Relaxed structures: Pbam Pb3O4(110) on Fm-3m Cs2PtCl6(111)

2 cells of Pb3O4(110) on 2 of Cs2PtCl6(111), with [001] along [10-1]; the film is strained by +4.4% and +3.6% in the plane and −2.7% along its normal. The learned potential PET-MAD placed the film on the substrate, for up to three pairs of terminations. DFT then relaxed up to 6 Å on each side of the interface, with the rest of the substrate held and the rest of the film rigid, and the same atoms of each slab alone.

The interface (48 Cl, 16 Cs, 64 O, 48 Pb and 8 Pt atoms), relaxed in r2SCAN+rVV10:
184
Lattice="7.1792 0 0 0 12.4348 0 0 0 57.6" pbc="T T F"
Cs 0.005 4.144 7.212
Cs 3.595 10.362 7.212
Cl 1.66 0.959 7.272
Cl 5.527 0.957 7.275
Cl 3.59 4.309 7.273
Cl 1.937 7.174 7.275
Cl 5.249 7.176 7.272
Cl 0.001 10.527 7.273
Pt 0.004 0.002 8.621
Pt 3.594 6.219 8.621
Cl 0.001 1.907 9.981
Cl 1.942 5.265 9.979
Cl 5.244 5.267 9.982
Cl 3.59 8.125 9.981
Cl 1.655 11.484 9.982
Cl 5.532 11.482 9.979
Cs 3.595 2.077 10.126
Cs 0.006 8.294 10.126
Cs 0 0 13.06
Cs 3.59 6.217 13.06
Cl 3.59 0.163 13.175
Cl 1.936 3.027 13.175
Cl 5.243 3.027 13.175
Cl 0 6.38 13.175
Cl 1.654 9.245 13.175
Cl 5.526 9.245 13.175
Pt 3.59 2.072 14.525
Pt 0 8.29 14.525
Cl 1.936 1.118 15.875
Cl 5.243 1.118 15.875
Cl 3.59 3.982 15.875
Cl 1.654 7.335 15.875
Cl 5.526 7.335 15.875
Cl 0 10.2 15.875
Cs 0 4.145 15.991
Cs 3.59 10.362 15.991
Cs 3.59 2.072 18.921
Cs 0 8.29 18.921
Cl 0 2.235 19.037
Cl 1.654 5.1 19.037
Cl 5.526 5.1 19.037
Cl 3.59 8.453 19.037
Cl 1.936 11.317 19.037
Cl 5.243 11.317 19.037
Pt 0 4.145 20.387
Pt 3.59 10.362 20.387
Cl 1.654 3.19 21.737
Cl 5.526 3.19 21.737
Cl 0 6.054 21.737
Cl 1.936 9.408 21.737
Cl 5.243 9.408 21.737
Cl 3.59 12.272 21.737
Cs 0 0 21.852
Cs 3.59 6.217 21.852
Cs 0.008 4.115 24.798
Cs 3.598 10.346 24.771
Cl 3.598 4.295 24.889
Cl 1.939 7.176 24.905
Cl 5.257 7.177 24.902
Cl 0.009 10.526 24.894
Cl 1.665 0.964 25.001
Cl 5.531 0.963 25.005
Pt 3.599 6.216 26.236
Pt 0.011 12.397 26.306
Cl 1.946 5.244 27.575
Cl 5.253 5.244 27.575
Cl 3.6 8.086 27.632
Cl 1.699 11.394 27.591
Cl 5.504 11.393 27.595
Cl 0.011 1.794 27.756
Cs 0.01 8.248 27.787
Cs 3.601 2.12 27.984
O 1.858 3.63 30.347
O 5.365 3.63 30.347
Pb 0.022 5.003 30.523
Pb 3.611 11.343 30.521
Pb 3.612 5.173 30.642
Pb 0.021 11.524 30.555
O 0.022 9.046 30.791
O 3.612 9.044 30.826
O 0.022 1.225 31.825
O 3.612 1.211 31.776
O 1.837 11.022 31.947
O 5.385 11.023 31.946
Pb 1.806 8.835 32.118
Pb 5.418 8.835 32.118
Pb 1.834 2.573 32.171
Pb 5.39 2.573 32.17
O 1.823 6.683 32.406
O 5.401 6.683 32.405
O 0.023 3.97 32.544
O 3.612 3.955 32.619
O 0.023 8.688 33.548
O 3.613 8.694 33.56
Pb 3.612 0.046 33.879
Pb 0.022 0.06 33.913
Pb 0.022 6.346 33.883
Pb 3.612 6.394 33.947
O 1.818 1.591 34.066
O 5.405 1.591 34.066
O 1.82 7.781 35.748
O 5.409 7.781 35.748
Pb 0.029 3.089 35.903
Pb 3.619 3.089 35.903
Pb 0.027 9.323 35.949
Pb 3.616 9.323 35.949
O 0.024 0.656 36.242
O 3.613 0.656 36.242
O 0.025 5.372 37.204
O 3.615 5.372 37.204
O 1.82 2.656 37.387
O 5.409 2.656 37.387
Pb 1.818 0.509 37.622
Pb 5.407 0.509 37.622
Pb 1.82 6.726 37.621
Pb 5.409 6.726 37.621
O 1.819 10.795 37.86
O 5.409 10.795 37.86
O 0.023 8.081 38.04
O 3.613 8.081 38.04
O 0.024 0.363 39.006
O 3.613 0.363 39.006
Pb 0.023 4.137 39.302
Pb 3.613 4.137 39.302
Pb 0.022 10.377 39.341
Pb 3.612 10.377 39.341
O 1.817 5.678 39.498
O 5.407 5.678 39.498
O 1.82 11.783 41.205
O 5.409 11.783 41.205
Pb 0.027 0.889 41.405
Pb 3.616 0.889 41.405
Pb 0.029 7.09 41.359
Pb 3.619 7.09 41.359
O 0.024 4.658 41.698
O 3.613 4.658 41.698
O 0.025 9.374 42.661
O 3.615 9.374 42.661
O 1.82 6.658 42.844
O 5.409 6.658 42.844
Pb 1.818 4.511 43.079
Pb 5.407 4.511 43.079
Pb 1.82 10.727 43.078
Pb 5.409 10.727 43.078
O 1.819 2.362 43.317
O 5.409 2.362 43.317
O 0.023 12.083 43.497
O 3.613 12.083 43.497
O 0.024 4.364 44.463
O 3.613 4.364 44.463
Pb 0.022 1.944 44.798
Pb 3.612 1.944 44.798
Pb 0.023 8.139 44.758
Pb 3.613 8.139 44.758
O 1.817 9.68 44.954
O 5.407 9.68 44.954
O 1.827 3.453 46.661
O 5.417 3.453 46.661
Pb 0.035 4.993 46.791
Pb 3.625 4.993 46.791
Pb 0.03 11.106 46.807
Pb 3.62 11.106 46.807
O 0.027 8.766 47.151
O 3.617 8.766 47.151
O 0.032 1.083 48.148
O 3.622 1.083 48.148
O 1.82 10.783 48.311
O 5.409 10.783 48.311
Pb 1.829 2.483 48.563
Pb 5.419 2.483 48.563
Pb 1.824 8.623 48.598
Pb 5.413 8.623 48.598
O 1.827 6.403 48.796
O 5.416 6.403 48.796
O 0.033 3.856 48.917
O 3.622 3.856 48.917
O 0.03 8.381 49.874
O 3.62 8.381 49.874
Pb 0.039 12.398 50.134
Pb 3.628 12.398 50.134
Pb 0.03 6.015 50.182
Pb 3.619 6.015 50.182
O 1.83 1.375 50.358
O 5.419 1.375 50.358

The strained slab of Pbam Pb3O4(110) alone (64 O and 48 Pb atoms), relaxed in r2SCAN+rVV10:
112
Lattice="7.1792 0 0 0 12.4348 0 0 0 33.6" pbc="T T F"
O 1.825 3.632 6.795
O 5.416 3.632 6.795
Pb 0.031 5.044 7.031
Pb 3.621 5.043 7.032
Pb 0.028 11.421 6.962
Pb 3.618 11.42 6.962
O 0.028 9.078 7.277
O 3.618 9.077 7.277
O 0.03 1.169 8.239
O 3.619 1.168 8.239
O 1.823 11.047 8.351
O 5.413 11.047 8.351
Pb 1.825 2.531 8.59
Pb 5.414 2.531 8.59
Pb 1.822 8.841 8.56
Pb 5.412 8.84 8.56
O 1.822 6.69 8.853
O 5.411 6.69 8.853
O 0.031 3.929 9.004
O 3.62 3.93 9.006
O 0.027 8.696 10.006
O 3.617 8.695 10.006
Pb 0.029 0.036 10.345
Pb 3.618 0.035 10.345
Pb 0.028 6.374 10.353
Pb 3.617 6.374 10.354
O 1.823 1.567 10.494
O 5.412 1.567 10.494
O 1.82 7.773 12.198
O 5.41 7.773 12.198
Pb 0.029 3.08 12.352
Pb 3.619 3.08 12.352
Pb 0.027 9.314 12.398
Pb 3.617 9.314 12.398
O 0.024 0.648 12.691
O 3.613 0.648 12.691
O 0.026 5.364 13.653
O 3.615 5.364 13.653
O 1.82 2.648 13.836
O 5.41 2.648 13.836
Pb 1.818 0.5 14.072
Pb 5.408 0.5 14.072
Pb 1.82 6.717 14.071
Pb 5.41 6.717 14.071
O 1.82 10.787 14.309
O 5.409 10.787 14.309
O 0.024 8.073 14.49
O 3.613 8.073 14.49
O 0.024 0.354 15.455
O 3.614 0.354 15.455
Pb 0.024 4.128 15.751
Pb 3.613 4.128 15.751
Pb 0.022 10.369 15.79
Pb 3.612 10.369 15.79
O 1.817 5.67 15.947
O 5.407 5.67 15.947
O 1.82 11.774 17.654
O 5.41 11.774 17.654
Pb 0.029 7.082 17.809
Pb 3.619 7.082 17.809
Pb 0.027 0.881 17.855
Pb 3.617 0.881 17.855
O 0.024 4.649 18.147
O 3.613 4.649 18.147
O 0.026 9.365 19.11
O 3.615 9.365 19.11
O 1.82 6.65 19.293
O 5.41 6.65 19.293
Pb 1.818 4.502 19.528
Pb 5.408 4.502 19.528
Pb 1.82 10.719 19.527
Pb 5.41 10.719 19.527
O 1.82 2.353 19.766
O 5.409 2.353 19.766
O 0.024 12.074 19.946
O 3.613 12.074 19.946
O 0.024 4.356 20.912
O 3.614 4.356 20.912
Pb 0.022 1.935 21.247
Pb 3.612 1.935 21.247
Pb 0.024 8.13 21.208
Pb 3.613 8.13 21.208
O 1.817 9.672 21.404
O 5.407 9.672 21.404
O 1.828 3.445 23.111
O 5.417 3.445 23.111
Pb 0.035 4.985 23.241
Pb 3.625 4.985 23.241
Pb 0.03 11.098 23.256
Pb 3.62 11.098 23.256
O 0.028 8.758 23.6
O 3.617 8.758 23.6
O 0.033 1.074 24.597
O 3.622 1.074 24.597
O 1.82 10.775 24.76
O 5.41 10.775 24.76
Pb 1.829 2.474 25.013
Pb 5.419 2.474 25.013
Pb 1.824 8.614 25.047
Pb 5.414 8.614 25.047
O 1.827 6.394 25.245
O 5.417 6.394 25.245
O 0.033 3.847 25.366
O 3.622 3.847 25.366
O 0.031 8.372 26.324
O 3.62 8.372 26.324
Pb 0.03 6.006 26.631
Pb 3.619 6.006 26.631
Pb 0.039 12.39 26.584
Pb 3.629 12.39 26.584
O 1.83 1.366 26.808
O 5.42 1.366 26.808
